Relaxed structures from a DFT study of one Ne atom in porous organosilicate glass (SiCOH) with two methyl groups to three Si (modelled as Si27C18O45H54)

They can include metastable forms, forms that only their symmetry keeps from distorting, and reference structures, such as a clean host or a free molecule. Many lattices were held, and may come from another functional. Learned potentials proposed many of the starting structures, and made any amorphous part.

A cell of the film with one added Ne (18 C, 54 H, 1 Ne, 45 O and 27 Si atoms), relaxed in r2SCAN+rVV10:
145
Lattice="13.3844 -0.1208 0.0651 -0.1024 13.5384 -0.6705 0.1121 -0.6492 11.4552" pbc="T T T"
C 0.892 7.921 0.195
C 7.533 11.945 0.165
O 10.361 12.14 0.194
O 6.111 4.778 0.35
H 11.297 5.268 0.303
H 0.48 6.908 0.26
H 7.539 10.863 0.333
H 2.711 0.251 0.373
Si 8.508 2.008 0.518
H 0.112 8.635 0.479
Si 11.827 11.523 0.512
H 1.841 12.398 0.463
H 6.609 12.348 0.592
C 2.604 13.168 0.605
H 3.578 12.674 0.667
O 12.232 1.342 0.778
O 5.077 1.605 0.88
H 1.706 7.986 0.919
Si 9.018 12.722 0.921
O 12.691 12.628 1.345
O 9.103 0.804 1.41
O 11.727 10.18 1.396
O 7.89 3.153 1.478
H 1.768 10.475 1.532
Si 6.715 4.26 1.77
Si 12.742 0.717 2.175
H 8.219 6.138 2.18
H 2.841 9.25 2.213
C 2.307 10.177 2.435
O 0.838 1.383 2.468
Si 4.976 1.992 2.457
H 11.11 7.343 2.457
H 9.632 8.313 2.493
O 9.089 12.375 2.502
O 5.523 3.522 2.618
H 3.054 10.95 2.644
Si 2.302 0.705 2.71
C 7.401 5.662 2.729
O 3.408 1.894 2.883
H 6.634 6.418 2.922
C 10.596 8.151 2.987
Si 11.586 9.699 2.953
H 7.041 0.845 3.166
O 11.706 1.143 3.337
H 5.619 -0.177 3.461
C 5.995 0.852 3.489
O 13.068 9.434 3.547
H 7.795 5.322 3.692
O 10.854 10.879 3.798
Si 1.193 9.976 3.894
H 2.02 5.361 4.026
H 10.398 7.818 4.01
Si 9.703 12.018 3.965
O 2.232 -0.11 4.126
H 4.766 8.353 4.167
H 5.979 1.185 4.532
H 3.491 4.517 4.521
Si 1.113 12.959 4.631
H 4.667 10.048 4.669
H 7.884 10.538 4.699
H 1.903 3.791 4.814
C 2.459 4.734 4.81
O 1.152 11.355 4.756
Si 11.792 0.727 4.92
O 1.774 8.819 4.879
O 13.101 -0.224 5.049
C 4.63 9.015 5.028
C 8.364 11.444 5.083
H 7.594 12.215 5.185
O 10.487 -0.182 5.271
H 12.27 7.579 5.536
H 12.703 2.867 5.645
H 5.478 8.864 5.704
H 3.456 2.467 5.753
Si 3.044 8.613 5.878
C 11.917 2.195 6.007
H 4.188 11.983 5.995
H 4.439 1.057 6.139
H 10.986 2.766 6.057
H 8.759 11.227 6.081
O 3.073 7.066 6.334
Si 2.338 5.618 6.413
H 5.596 12.955 6.474
C 3.843 1.863 6.576
C 12.343 7.926 6.57
H 12.962 8.828 6.572
O 1.665 0.039 6.711
O 0.766 5.825 6.779
C 4.913 12.163 6.797
H 11.339 8.191 6.915
H 5.499 11.248 6.929
H 12.192 1.898 7.025
H 4.496 2.494 7.186
O 2.845 9.544 7.187
H 11.74 12.001 7.19
H 9.743 0.781 7.406
Si 2.498 1.119 7.585
O 3.089 4.812 7.621
Si 13.057 6.613 7.638
H 11.227 10.402 7.757
O 1.437 2.226 8.134
O 11.838 5.64 8.133
C 11.522 11.404 8.082
H 8.355 1.556 8.198
H 7.454 3.94 8.233
C 9.267 0.975 8.371
O 0.832 10.729 8.367
Si 4.079 12.624 8.376
Ne 5.204 8.145 8.603
Si 2.327 10.15 8.586
H 10.673 11.86 8.601
H 8.963 0.014 8.799
O 3.121 0.305 8.852
O 0.408 7.381 8.878
O 10.734 3.353 8.952
O 3.333 11.336 9.028
Si 3.284 4.998 9.221
Si 12.985 11.324 9.191
C 7.512 4.26 9.278
Si 11.789 4.539 9.328
H 7.642 5.348 9.281
O 13.287 3.912 9.411
Si 10.389 1.868 9.518
Si 1.13 3.011 9.519
O 4.818 4.8 9.649
O 2.803 6.472 9.642
O 0.084 12.929 9.602
O 11.8 1.071 9.684
H 8.408 3.823 9.722
O 2.29 9.026 9.75
Si 1.624 7.549 9.947
O 5.545 2.272 10.044
O 2.422 3.855 9.989
O 5.305 -0.395 10.099
Si 5.991 3.843 10.217
H 7.609 11.473 10.542
O 12.652 10.497 10.568
Si 12.965 0.706 10.741
O 0.765 1.925 10.659
Si 5.848 0.903 10.868
C 11.261 5.306 10.918
H 10.191 5.538 10.868
O 7.455 0.747 11.02
O 9.738 2.016 11.011
H 11.796 6.237 11.124

A cell of the film with one added Ne (18 C, 54 H, 1 Ne, 45 O and 27 Si atoms), relaxed in r2SCAN+rVV10:
145
Lattice="13.3844 -0.1208 0.0651 -0.1024 13.5384 -0.6705 0.1121 -0.6492 11.4552" pbc="T T T"
C 0.9 7.909 0.183
C 7.535 11.93 0.151
O 10.362 12.133 0.175
O 6.111 4.768 0.331
H 11.301 5.255 0.294
H 0.495 6.893 0.251
H 7.556 10.847 0.308
H 2.712 0.23 0.362
Si 8.51 2.003 0.504
H 0.116 8.618 0.467
Si 11.829 11.517 0.493
H 1.844 12.38 0.459
H 6.61 12.317 0.59
C 2.606 13.151 0.597
H 3.581 12.659 0.66
O 12.234 1.336 0.763
O 5.073 1.601 0.857
H 1.714 7.982 0.907
Si 9.019 12.714 0.903
O 12.691 12.621 1.33
O 9.102 0.796 1.394
O 11.73 10.173 1.377
O 7.892 3.148 1.464
H 1.775 10.461 1.527
Si 6.714 4.253 1.753
Si 12.743 0.71 2.16
H 8.215 6.133 2.163
H 2.848 9.24 2.218
Si 4.975 1.983 2.436
H 11.106 7.339 2.441
C 2.311 10.168 2.434
O 0.839 1.373 2.453
H 9.629 8.312 2.478
O 9.091 12.368 2.485
O 5.523 3.513 2.6
H 3.055 10.942 2.643
Si 2.303 0.695 2.698
C 7.396 5.658 2.71
O 3.409 1.885 2.865
H 6.626 6.413 2.898
Si 11.587 9.695 2.934
C 10.593 8.149 2.97
H 7.041 0.835 3.142
O 11.706 1.138 3.321
H 5.618 -0.188 3.433
C 5.995 0.84 3.465
O 13.067 9.427 3.531
H 7.786 5.321 3.675
O 10.859 10.877 3.78
Si 1.189 9.972 3.888
Si 9.705 12.013 3.947
H 2.005 5.342 4.011
H 10.396 7.817 3.994
O 2.232 -0.114 4.117
H 4.744 8.351 4.138
H 5.978 1.17 4.509
H 3.48 4.502 4.505
Si 1.11 12.957 4.621
H 4.657 10.04 4.657
H 7.886 10.533 4.676
O 1.143 11.354 4.745
H 1.894 3.773 4.804
C 2.447 4.717 4.796
Si 11.789 0.726 4.904
O 1.762 8.818 4.88
O 13.1 -0.222 5.038
C 4.62 9.005 5.007
C 8.367 11.436 5.065
H 7.599 12.207 5.172
O 10.486 -0.185 5.255
H 12.257 7.582 5.532
H 12.694 2.869 5.627
H 3.454 2.464 5.743
H 5.475 8.843 5.672
Si 3.04 8.602 5.867
C 11.91 2.196 5.99
H 10.977 2.765 6.039
H 4.176 11.982 5.977
H 4.437 1.053 6.121
H 8.764 11.212 6.06
O 3.069 7.051 6.31
Si 2.329 5.607 6.396
H 5.586 12.954 6.449
C 3.843 1.858 6.563
C 12.338 7.927 6.567
H 12.959 8.827 6.566
O 1.664 0.036 6.701
O 0.758 5.82 6.762
C 4.906 12.16 6.774
H 11.337 8.193 6.92
H 5.495 11.246 6.898
H 12.185 1.901 7.007
H 4.499 2.486 7.173
O 2.86 9.522 7.187
H 11.762 11.995 7.163
H 9.745 0.775 7.394
Si 2.5 1.114 7.574
O 3.08 4.805 7.608
Si 13.055 6.61 7.628
H 11.234 10.404 7.738
O 1.442 2.223 8.125
O 11.836 5.639 8.127
C 11.536 11.406 8.058
H 8.358 1.55 8.186
H 7.456 3.939 8.215
O 0.842 10.728 8.35
C 9.27 0.969 8.359
Si 4.082 12.618 8.359
Si 2.334 10.142 8.577
H 10.688 11.872 8.57
H 8.965 0.009 8.788
O 3.122 0.298 8.84
O 10.735 3.349 8.94
O 0.415 7.372 8.865
O 3.343 11.328 9.015
Si 3.285 4.997 9.206
Si 12.994 11.322 9.173
C 7.515 4.254 9.261
Si 11.789 4.534 9.318
H 7.648 5.341 9.27
O 13.288 3.909 9.395
Si 10.392 1.862 9.505
Si 1.133 3.01 9.508
O 4.821 4.792 9.627
O 2.817 6.476 9.624
O 0.092 12.927 9.586
O 11.805 1.067 9.669
H 8.409 3.812 9.703
O 2.284 9.026 9.747
Si 1.629 7.544 9.935
O 5.548 2.264 10.021
O 2.421 3.86 9.98
O 5.314 -0.402 10.076
Si 5.993 3.835 10.197
O 12.655 10.495 10.549
H 7.599 11.467 10.529
O 0.766 1.925 10.648
Si 12.97 0.703 10.727
Ne 5.149 9.063 10.714
Si 5.85 0.897 10.848
C 11.264 5.296 10.912
H 10.195 5.532 10.864
O 7.456 0.743 11.005
O 9.741 2.01 10.998
H 11.803 6.224 11.121
